Relaxed structures: P-62m Pd2Si(10-10) on Fm-3m PbS(100)

4 cells of Pd2Si(10-10) on 5 of PbS(100), with [1-21-6] along [01-3]; the film is strained by +2.8% and −4.8% in the plane and +1.7% along its normal. The learned potential PET-MAD placed the film on the substrate, for up to three pairs of terminations. DFT then relaxed up to 6 Å on each side of the interface, with the rest of the substrate held and the rest of the film rigid, and the same atoms of each slab alone.

The strained slab of P-62m Pd2Si(10-10) alone (72 Pd and 36 Si atoms), relaxed in r2SCAN+rVV10:
108
Lattice="4.2033 8.4066 0 -8.4066 4.2033 0 0 0 28.8" pbc="T T F"
Pd -2.249 2.299 6.689
Pd -3.063 5.532 6.673
Pd 3.244 7.635 6.673
Pd -4.352 8.607 6.689
Si -4.296 3.552 6.985
Si 2.008 5.657 6.985
Si -5.237 6.377 6.985
Si 1.069 8.475 6.985
Pd -0.258 4.866 7.165
Pd -7.524 5.647 7.165
Pd -1.219 7.748 7.165
Pd -2.359 11.17 7.165
Si -0.535 2.872 8.466
Pd -6.484 7.895 8.515
Si -2.637 9.177 8.467
Pd -0.178 9.996 8.515
Si -7.863 3.932 8.777
Si -1.56 6.034 8.777
Pd -2.704 3.907 8.871
Pd -3.751 7.047 8.871
Pd 2.554 9.148 8.872
Pd -4.807 10.213 8.872
Pd -5.426 4.745 8.955
Pd 0.878 6.846 8.957
Pd 0.803 1.701 10.208
Pd -0.168 4.612 10.208
Pd -1.299 8.006 10.208
Pd -2.269 10.917 10.207
Si -4.204 3.312 10.66
Si 2.101 5.413 10.661
Si -5.307 6.623 10.661
Si 0.997 8.726 10.661
Pd -1.75 2.467 11.026
Pd -3.852 8.772 11.026
Pd -2.644 5.671 11.067
Pd 3.663 7.774 11.068
Pd 1.389 3.515 12.19
Pd -5.967 4.566 12.19
Pd 0.338 6.667 12.19
Pd -0.713 9.82 12.19
Si -0.01 1.293 12.522
Si -1.061 4.446 12.522
Si -2.112 7.598 12.522
Si -3.162 10.751 12.522
Pd -3.365 3.68 12.892
Pd -4.416 6.833 12.892
Pd 1.889 8.934 12.892
Pd -5.467 9.985 12.892
Pd -1.209 2.637 14.419
Pd 0.403 4.931 14.42
Si -4.74 4.971 14.419
Pd -2.259 5.79 14.419
Pd -6.953 5.982 14.42
Si 1.565 7.073 14.419
Si -5.791 8.124 14.419
Pd -0.648 8.084 14.42
Pd -3.31 8.942 14.419
Si 0.514 10.226 14.419
Pd -1.699 11.236 14.42
Pd -4.361 12.095 14.419
Pd -3.364 3.68 15.945
Pd -4.415 6.832 15.945
Pd 1.89 8.934 15.945
Pd -5.466 9.985 15.945
Si -0.011 1.294 16.318
Si -1.062 4.446 16.318
Si -2.113 7.599 16.318
Si -3.164 10.751 16.318
Pd 1.391 3.515 16.651
Pd -5.965 4.566 16.651
Pd 0.34 6.667 16.651
Pd -0.711 9.82 16.651
Pd -1.701 2.482 17.809
Pd -2.752 5.635 17.809
Pd 3.553 7.736 17.809
Pd -3.803 8.787 17.809
Si -4.22 3.396 18.185
Si 2.085 5.497 18.185
Si -5.271 6.548 18.185
Si 1.034 8.65 18.185
Pd -0.204 4.734 18.594
Pd -7.56 5.785 18.594
Pd -1.255 7.887 18.594
Pd -2.306 11.039 18.594
Pd -2.691 3.905 19.984
Pd -3.742 7.057 19.984
Pd 2.563 9.159 19.984
Pd -4.793 10.21 19.984
Pd -5.428 4.744 20.113
Pd 0.877 6.846 20.113
Pd -6.478 7.897 20.113
Pd -0.174 9.998 20.113
Si -0.491 2.887 20.195
Si -7.847 3.938 20.195
Si -1.542 6.04 20.195
Si -2.593 9.192 20.195
Pd -0.215 4.732 21.706
Pd -7.57 5.783 21.706
Pd -1.265 7.884 21.706
Pd -2.316 11.037 21.706
Si -4.214 3.396 21.87
Si 2.091 5.497 21.87
Si -5.265 6.548 21.87
Si 1.04 8.65 21.87
Pd -2.072 2.359 22.186
Pd -3.123 5.511 22.186
Pd 3.182 7.613 22.186
Pd -4.173 8.664 22.186

The interface (40 Pb, 72 Pd, 40 S and 36 Si atoms), relaxed in r2SCAN+rVV10:
188
Lattice="4.2033 8.4066 0 -8.4066 4.2033 0 0 0 51.84" pbc="T T F"
Pb -2.097 2.104 6.622
Pb -6.3 6.307 6.622
Pb -2.097 6.307 6.622
Pb 2.106 6.307 6.622
Pb -2.097 10.511 6.622
S -8.4 4.211 6.668
S -4.197 4.211 6.668
S 0.006 4.211 6.668
S -4.197 8.414 6.668
S 0.006 8.414 6.668
S -2.096 2.099 9.399
Pb -4.201 4.201 9.443
Pb 0.003 4.201 9.443
S -6.3 6.302 9.399
S -2.096 6.302 9.399
S 2.107 6.302 9.399
Pb -4.201 8.404 9.443
Pb 0.003 8.404 9.443
S -2.096 10.505 9.399
Pb -4.201 12.607 9.443
S 0 0 12.552
Pb -2.102 2.102 12.552
S -4.203 4.203 12.552
S 0 4.203 12.552
Pb -6.305 6.305 12.552
Pb -2.102 6.305 12.552
Pb 2.102 6.305 12.552
S -4.203 8.407 12.552
S 0 8.407 12.552
Pb -2.102 10.508 12.552
Pb 0 0 15.524
S -2.102 2.102 15.524
Pb -4.203 4.203 15.524
Pb 0 4.203 15.524
S -6.305 6.305 15.524
S -2.102 6.305 15.524
S 2.102 6.305 15.524
Pb -4.203 8.407 15.524
Pb 0 8.407 15.524
S -2.102 10.508 15.524
S 0 0 18.496
Pb -2.102 2.102 18.496
S -4.203 4.203 18.496
S 0 4.203 18.496
Pb -6.305 6.305 18.496
Pb -2.102 6.305 18.496
Pb 2.102 6.305 18.496
S -4.203 8.407 18.496
S 0 8.407 18.496
Pb -2.102 10.508 18.496
Pb 0 0 21.469
S -2.102 2.102 21.469
Pb -4.203 4.203 21.469
Pb 0 4.203 21.469
S -6.305 6.305 21.469
S -2.102 6.305 21.469
S 2.102 6.305 21.469
Pb -4.203 8.407 21.469
Pb 0 8.407 21.469
S -2.102 10.508 21.469
S -4.221 4.244 24.344
Pb -2.086 6.287 24.345
S -4.201 8.415 24.316
S -0.018 8.427 24.339
S -0.02 0.047 24.36
Pb -2.091 2.085 24.359
S -0.032 4.216 24.352
Pb -6.302 6.307 24.357
Pb 2.056 6.319 24.388
Pb -2.088 10.454 24.398
S 2.181 6.255 27.279
Pb -4.134 3.823 27.42
Pb -4.162 8.31 27.398
S -2.133 10.418 27.369
Pb -4.098 12.48 27.393
Pb 0.306 4.152 27.637
S -2.036 2.005 27.822
Pb -0.027 8.151 27.767
S -2.23 6.128 27.87
S -6.241 6.148 28.042
Pd 1.681 6.595 29.705
Pd 0.521 10.108 29.809
Pd -4.87 4.893 29.859
Pd -5.931 7.862 29.876
Pd -2.297 10.669 29.892
Si -1.382 2.365 30.044
Pd -7.667 5.459 30.133
Si -2.424 5.713 30.082
Si -4.517 11.621 30.213
Pd -0.275 4.529 30.289
Si -3.673 8.755 30.26
Pd -0.88 7.773 30.474
Pd -2.931 3.713 31.492
Pd 2.319 8.763 31.535
Pd -3.993 6.791 31.657
Pd -5.26 9.8 31.807
Si 0.833 6.683 31.941
Si -0.208 9.827 31.995
Si -5.354 4.427 32.08
Si -6.501 7.591 32.104
Pd -0.368 2.651 32.338
Pd -2.498 9.132 32.332
Pd -3.426 12.047 32.296
Pd -1.415 5.882 32.392
Si -0.64 0.82 33.85
Pd -2.847 1.884 33.805
Pd 0.762 4.823 33.816
Pd -6.606 5.816 33.835
Pd -0.32 8.032 33.838
Si -1.687 4.004 33.867
Pd -3.883 5.024 33.885
Si -2.74 7.194 33.879
Pd 2.335 7.17 33.882
Pd -4.968 8.117 33.929
Si -3.873 10.301 33.934
Pd -1.315 11.136 33.935
Pd -0.316 2.715 35.392
Pd -1.367 5.868 35.392
Pd -2.418 9.021 35.392
Pd -3.469 12.173 35.392
Si -5.37 4.533 35.766
Si 0.935 6.634 35.766
Si -6.421 7.685 35.766
Si -0.116 9.787 35.766
Pd -2.917 3.601 36.098
Pd -3.968 6.754 36.098
Pd 2.337 8.855 36.098
Pd -5.019 9.906 36.098
Pd 0.233 4.652 37.334
Pd -7.122 5.703 37.334
Pd -0.817 7.805 37.334
Pd -1.868 10.957 37.334
Si -1.165 2.431 37.666
Si -2.216 5.583 37.666
Si -3.267 8.736 37.666
Si -4.318 11.888 37.666
Pd -4.52 4.817 38.036
Pd 1.785 6.919 38.036
Pd -5.571 7.97 38.036
Pd 0.734 10.072 38.036
Pd 0.299 2.916 39.565
Si -4.844 2.956 39.563
Pd -2.364 3.775 39.563
Pd -7.057 3.967 39.565
Si 1.461 5.058 39.563
Si -5.895 6.109 39.563
Pd -0.752 6.069 39.565
Pd -3.415 6.927 39.563
Si 0.41 8.21 39.563
Pd 2.89 9.029 39.563
Pd -1.803 9.221 39.565
Pd -4.466 10.08 39.563
Pd -4.521 4.812 41.086
Pd 1.784 6.914 41.086
Pd -5.572 7.965 41.086
Pd 0.733 10.067 41.086
Si -1.159 2.429 41.432
Si -2.21 5.582 41.432
Si -3.26 8.735 41.432
Si -4.311 11.887 41.432
Pd 0.248 4.65 41.77
Pd -7.108 5.701 41.77
Pd -0.803 7.803 41.77
Pd -1.854 10.955 41.77
Pd -2.878 3.608 42.977
Pd -3.929 6.76 42.977
Pd 2.376 8.862 42.977
Pd -4.98 9.913 42.977
Si -5.301 4.554 43.377
Si 1.004 6.655 43.377
Si -6.352 7.706 43.377
Si -0.047 9.808 43.377
Pd -0.299 2.716 43.686
Pd -1.35 5.869 43.686
Pd -2.401 9.021 43.686
Pd -3.451 12.174 43.686
Pd -5.437 2.756 44.974
Pd 0.868 4.858 44.974
Pd -6.488 5.909 44.974
Pd -0.183 8.011 44.974
Si -0.522 0.889 45.205
Pd -2.676 1.923 45.244
Si -1.573 4.042 45.205
Pd -3.727 5.076 45.244
Si -2.624 7.194 45.205
Pd 2.578 7.178 45.244
Pd -4.778 8.228 45.244
Si -3.675 10.347 45.205

The strained slab of P-62m Pd2Si(10-10) alone (72 Pd and 36 Si atoms), relaxed in r2SCAN+rVV10:
108
Lattice="4.2033 8.4066 0 -8.4066 4.2033 0 0 0 28.8" pbc="T T F"
Pd -4.596 4.884 6.703
Pd 1.708 6.986 6.705
Pd -5.594 7.882 6.705
Pd 0.71 9.98 6.705
Si -1.341 2.626 7.077
Si -2.243 5.334 7.076
Si -3.441 8.93 7.077
Si -4.344 11.637 7.076
Pd 0.101 4.609 7.151
Pd -1.999 10.915 7.151
Pd -7.334 5.638 7.378
Pd -1.032 7.737 7.377
Pd -3.701 6.846 8.387
Pd 2.606 8.947 8.386
Pd -3.14 3.532 8.66
Pd -5.241 9.838 8.66
Si -5.468 4.539 8.818
Si 0.836 6.638 8.818
Si -6.504 7.638 8.818
Si -0.199 9.739 8.818
Pd -0.409 2.872 9.3
Pd -1.349 5.697 9.299
Pd -2.511 9.177 9.3
Pd -3.449 12.002 9.299
Si -0.616 0.87 10.689
Pd -2.876 1.738 10.731
Pd -4.006 5.125 10.732
Pd -6.673 5.857 10.656
Si -2.718 7.175 10.689
Pd 2.299 7.226 10.732
Pd -4.979 8.043 10.731
Pd -0.368 7.958 10.655
Pd -5.478 2.751 10.844
Si -1.863 3.957 10.842
Pd 0.826 4.853 10.843
Si -3.964 10.263 10.842
Pd -0.359 2.707 12.269
Pd -1.41 5.859 12.269
Pd -2.461 9.012 12.269
Pd -3.512 12.165 12.269
Si -5.413 4.524 12.643
Si 0.892 6.626 12.643
Si -6.464 7.677 12.643
Si -0.159 9.778 12.643
Pd -2.96 3.593 12.975
Pd -4.011 6.745 12.975
Pd 2.294 8.847 12.975
Pd -5.062 9.898 12.975
Pd 0.191 4.644 14.211
Pd -7.165 5.694 14.211
Pd -0.86 7.796 14.211
Pd -1.911 10.949 14.211
Si -1.208 2.422 14.543
Si -2.259 5.575 14.543
Si -3.31 8.727 14.543
Si -4.361 11.88 14.543
Pd -4.563 4.809 14.913
Pd 1.742 6.911 14.913
Pd -5.614 7.962 14.913
Pd 0.691 10.063 14.913
Si -4.887 2.948 16.44
Pd 0.256 2.908 16.442
Pd -2.407 3.766 16.44
Pd -7.1 3.958 16.442
Si 1.418 5.049 16.44
Si -5.938 6.1 16.44
Pd -0.795 6.06 16.442
Pd -3.458 6.919 16.44
Si 0.367 8.202 16.44
Pd 2.847 9.02 16.44
Pd -1.846 9.212 16.442
Pd -4.508 10.071 16.44
Pd -4.564 4.804 17.963
Pd 1.741 6.906 17.963
Pd -5.614 7.957 17.963
Pd 0.69 10.058 17.963
Si -1.202 2.421 18.31
Si -2.252 5.574 18.31
Si -3.303 8.726 18.31
Si -4.354 11.879 18.31
Pd 0.205 4.642 18.647
Pd -7.151 5.693 18.647
Pd -0.846 7.794 18.647
Pd -1.897 10.947 18.647
Pd -2.921 3.599 19.855
Pd -3.972 6.752 19.855
Pd 2.333 8.853 19.855
Pd -5.023 9.904 19.855
Si -5.344 4.545 20.254
Si 0.961 6.647 20.254
Si -6.395 7.698 20.254
Si -0.09 9.799 20.254
Pd -0.342 2.708 20.563
Pd -1.393 5.86 20.563
Pd -2.444 9.013 20.563
Pd -3.494 12.165 20.563
Pd -5.48 2.748 21.852
Pd 0.825 4.85 21.852
Pd -6.53 5.9 21.852
Pd -0.225 8.002 21.852
Si -0.565 0.881 22.082
Pd -2.719 1.915 22.121
Si -1.616 4.033 22.082
Pd -3.77 5.067 22.121
Si -2.667 7.186 22.082
Pd 2.535 7.169 22.121
Pd -4.821 8.22 22.121
Si -3.718 10.338 22.082

The interface (40 Pb, 72 Pd, 40 S and 36 Si atoms), relaxed in r2SCAN+rVV10:
188
Lattice="4.2033 8.4066 0 -8.4066 4.2033 0 0 0 51.84" pbc="T T F"
Pb -2.097 2.104 6.508
Pb -6.3 6.307 6.508
Pb -2.097 6.307 6.508
Pb 2.106 6.307 6.508
Pb -2.097 10.511 6.508
S -8.4 4.211 6.555
S -4.197 4.211 6.555
S 0.006 4.211 6.555
S -4.197 8.414 6.555
S 0.006 8.414 6.555
S -2.096 2.099 9.286
Pb -4.201 4.201 9.329
Pb 0.003 4.201 9.329
S -6.3 6.302 9.286
S -2.096 6.302 9.286
S 2.107 6.302 9.286
Pb -4.201 8.404 9.329
Pb 0.003 8.404 9.329
S -2.096 10.505 9.286
Pb -4.201 12.607 9.329
S 0 0 12.438
Pb -2.102 2.102 12.438
S -4.203 4.203 12.438
S 0 4.203 12.438
Pb -6.305 6.305 12.438
Pb -2.102 6.305 12.438
Pb 2.102 6.305 12.438
S -4.203 8.407 12.438
S 0 8.407 12.438
Pb -2.102 10.508 12.438
Pb 0 0 15.411
S -2.102 2.102 15.411
Pb -4.203 4.203 15.411
Pb 0 4.203 15.411
S -6.305 6.305 15.411
S -2.102 6.305 15.411
S 2.102 6.305 15.411
Pb -4.203 8.407 15.411
Pb 0 8.407 15.411
S -2.102 10.508 15.411
S 0 0 18.383
Pb -2.102 2.102 18.383
S -4.203 4.203 18.383
S 0 4.203 18.383
Pb -6.305 6.305 18.383
Pb -2.102 6.305 18.383
Pb 2.102 6.305 18.383
S -4.203 8.407 18.383
S 0 8.407 18.383
Pb -2.102 10.508 18.383
Pb 0 0 21.355
S -2.102 2.102 21.355
Pb -4.203 4.203 21.355
Pb 0 4.203 21.355
S -6.305 6.305 21.355
S -2.102 6.305 21.355
S 2.102 6.305 21.355
Pb -4.203 8.407 21.355
Pb 0 8.407 21.355
S -2.102 10.508 21.355
S 0.028 8.396 24.197
S -4.198 12.6 24.217
Pb -2.086 2.061 24.293
S -4.209 4.211 24.318
S 0.019 4.203 24.278
Pb -6.285 6.299 24.267
Pb -2.134 6.306 24.299
Pb 2.13 6.267 24.25
S -4.22 8.389 24.273
Pb -2.138 10.533 24.29
Pb -0.017 8.411 27.107
S -2.039 10.479 27.206
S -2.129 1.998 27.29
Pb -0.178 4.086 27.265
S -2.042 6.324 27.319
Pb -4.104 4.188 27.405
Pb 4.071 8.279 27.512
Pb -4.001 8.473 27.604
S 1.973 6.216 27.669
S -6.303 6.285 27.69
Pd -1.245 6.714 29.688
Pd -2.288 10.191 29.734
Pd -1.886 1.478 29.836
Si 1.055 5.993 29.754
Pd -7.437 4.912 29.939
Si -6.229 7.023 29.855
Pd -0.056 3.813 30.004
Si -0.231 8.905 29.956
Si -5.236 3.765 30.135
Pd 3.447 6.91 30.131
Pd -2.846 4.423 30.267
Pd -3.84 7.821 30.31
Pd 2.276 4.701 31.323
Pd -5.047 5.666 31.436
Pd 1.214 7.798 31.432
Pd -4.015 2.261 31.495
Si 3.508 8.753 31.706
Si -1.623 2.999 31.773
Si -2.674 6.266 31.796
Si -3.799 9.74 31.763
Pd -1.554 8.487 31.973
Pd 0.876 2.376 32.207
Pd -6.485 3.361 32.196
Pd -0.276 5.583 32.18
Pd -4.591 7.614 33.343
Pd -3.533 4.357 33.357
Pd 2.813 6.502 33.353
Pd 1.771 9.62 33.427
Si 1.432 4.345 33.686
Si -5.92 5.359 33.731
Si 0.345 7.451 33.723
Si -0.687 10.532 33.745
Pd 0.174 0.359 34.006
Pd -0.885 3.534 34.014
Pd -2.977 9.817 34.047
Pd -1.969 6.674 34.075
Si -1.205 1.665 35.581
Pd -3.418 2.676 35.583
Pd -6.081 3.534 35.581
Si -2.256 4.817 35.581
Pd 0.224 5.636 35.581
Pd -4.469 5.828 35.583
Pd -7.132 6.687 35.581
Pd 1.836 7.93 35.583
Si -3.307 7.97 35.581
Pd -0.827 8.788 35.581
Pd -5.52 8.981 35.583
Si -4.358 11.123 35.581
Pd 0.17 0.373 37.108
Pd -0.881 3.526 37.108
Pd -1.932 6.678 37.108
Pd -2.982 9.831 37.108
Si 1.421 4.292 37.481
Si -5.934 5.343 37.481
Si 0.37 7.445 37.481
Si -0.68 10.597 37.481
Pd -2.431 1.259 37.813
Pd -3.482 4.412 37.813
Pd 2.823 6.513 37.813
Pd -4.532 7.564 37.813
Pd 0.72 2.31 39.049
Pd -6.636 3.361 39.049
Pd -0.331 5.463 39.049
Pd -1.382 8.615 39.049
Si -1.73 3.241 39.382
Si -2.781 6.394 39.382
Si 3.524 8.495 39.382
Si -3.831 9.546 39.382
Pd -4.034 2.475 39.751
Pd 2.271 4.577 39.751
Pd -5.085 5.628 39.751
Pd 1.22 7.73 39.751
Pd -1.863 1.448 41.246
Si -5.431 3.762 41.234
Pd -2.914 4.601 41.246
Si 0.874 5.864 41.234
Si -6.482 6.915 41.234
Pd -3.964 7.753 41.246
Si -0.177 9.016 41.234
Pd -5.015 10.906 41.246
Pd -0.287 3.725 41.291
Pd -7.643 4.776 41.291
Pd -1.338 6.878 41.291
Pd -2.389 10.03 41.291
Pd -4.011 2.483 42.71
Pd -5.062 5.636 42.71
Pd 1.243 7.738 42.71
Pd -6.113 8.788 42.71
Si -1.739 3.243 43.221
Si -2.79 6.395 43.221
Si 3.515 8.497 43.221
Si -3.84 9.548 43.221
Pd 0.784 2.331 43.479
Pd -6.572 3.381 43.479
Pd -0.267 5.483 43.479
Pd -1.318 8.636 43.479
Pd -3.615 4.363 44.735
Pd 2.69 6.464 44.735
Pd -4.666 7.515 44.735
Pd 1.639 9.617 44.735
Si 1.395 4.288 44.942
Si -5.961 5.339 44.942
Si 0.344 7.441 44.942
Si -0.706 10.593 44.942
Pd 0.18 0.377 45.35
Pd -0.87 3.53 45.35
Pd -1.921 6.682 45.35
Pd -2.972 9.835 45.35

The strained slab of P-62m Pd2Si(10-10) alone (72 Pd and 36 Si atoms), relaxed in r2SCAN+rVV10:
108
Lattice="4.2033 8.4066 0 -8.4066 4.2033 0 0 0 28.8" pbc="T T F"
Pd -0.087 3.78 6.648
Pd -7.443 4.831 6.648
Pd -1.138 6.933 6.648
Pd -2.189 10.085 6.648
Si -5.289 3.797 6.723
Si 1.016 5.899 6.723
Si -6.34 6.95 6.723
Si -0.035 9.052 6.723
Pd -1.806 1.456 6.982
Pd -2.857 4.608 6.982
Pd -3.907 7.761 6.982
Pd -4.958 10.913 6.982
Pd -4.021 2.469 8.233
Pd 2.284 4.571 8.233
Pd -5.072 5.621 8.233
Pd 1.233 7.723 8.233
Si -1.64 3.262 8.546
Si -2.691 6.415 8.546
Si 3.614 8.517 8.546
Si -3.742 9.567 8.546
Pd 0.772 2.315 8.922
Pd -6.584 3.366 8.922
Pd -0.279 5.468 8.922
Pd -1.33 8.62 8.922
Pd -2.418 1.252 10.139
Pd -3.469 4.404 10.139
Pd 2.836 6.506 10.139
Pd -4.52 7.557 10.139
Si 1.425 4.284 10.492
Si -5.931 5.334 10.492
Si 0.374 7.436 10.492
Si -0.677 10.588 10.492
Pd 0.174 0.365 10.831
Pd -0.877 3.517 10.831
Pd -1.928 6.67 10.831
Pd -2.979 9.822 10.831
Si -1.203 1.66 12.355
Pd -3.416 2.671 12.357
Pd -6.078 3.529 12.355
Si -2.254 4.812 12.355
Pd 0.227 5.631 12.355
Pd -4.467 5.823 12.357
Pd -7.129 6.682 12.355
Pd 1.838 7.925 12.357
Si -3.305 7.965 12.355
Pd -0.824 8.783 12.355
Pd -5.517 8.976 12.357
Si -4.355 11.117 12.355
Pd 0.173 0.368 13.881
Pd -0.878 3.521 13.881
Pd -1.929 6.673 13.881
Pd -2.98 9.826 13.881
Si 1.424 4.287 14.255
Si -5.932 5.338 14.255
Si 0.373 7.44 14.255
Si -0.678 10.592 14.255
Pd -2.428 1.254 14.587
Pd -3.479 4.407 14.587
Pd 2.826 6.508 14.587
Pd -4.53 7.559 14.587
Pd 0.722 2.305 15.823
Pd -6.633 3.356 15.823
Pd -0.328 5.457 15.823
Pd -1.379 8.61 15.823
Si -1.727 3.236 16.155
Si -2.778 6.389 16.155
Si 3.527 8.49 16.155
Si -3.829 9.541 16.155
Pd -4.031 2.47 16.525
Pd 2.274 4.572 16.525
Pd -5.082 5.623 16.525
Pd 1.223 7.724 16.525
Pd -1.86 1.443 18.019
Si -5.428 3.757 18.007
Pd -2.911 4.596 18.019
Si 0.877 5.859 18.007
Si -6.479 6.909 18.007
Pd -3.962 7.748 18.019
Si -0.174 9.011 18.007
Pd -5.013 10.901 18.019
Pd -0.285 3.72 18.064
Pd -7.64 4.771 18.064
Pd -1.335 6.873 18.064
Pd -2.386 10.025 18.064
Pd -4.008 2.478 19.484
Pd -5.059 5.631 19.484
Pd 1.246 7.732 19.484
Pd -6.11 8.783 19.484
Si -1.736 3.238 19.994
Si -2.787 6.39 19.994
Si 3.518 8.492 19.994
Si -3.838 9.543 19.994
Pd 0.786 2.326 20.252
Pd -6.57 3.376 20.252
Pd -0.265 5.478 20.252
Pd -1.315 8.631 20.252
Pd -3.612 4.358 21.508
Pd 2.692 6.459 21.508
Pd -4.663 7.51 21.508
Pd 1.642 9.612 21.508
Si 1.398 4.283 21.716
Si -5.958 5.334 21.716
Si 0.347 7.435 21.716
Si -0.704 10.588 21.716
Pd 0.183 0.372 22.124
Pd -0.868 3.525 22.124
Pd -1.919 6.677 22.124
Pd -2.97 9.83 22.124
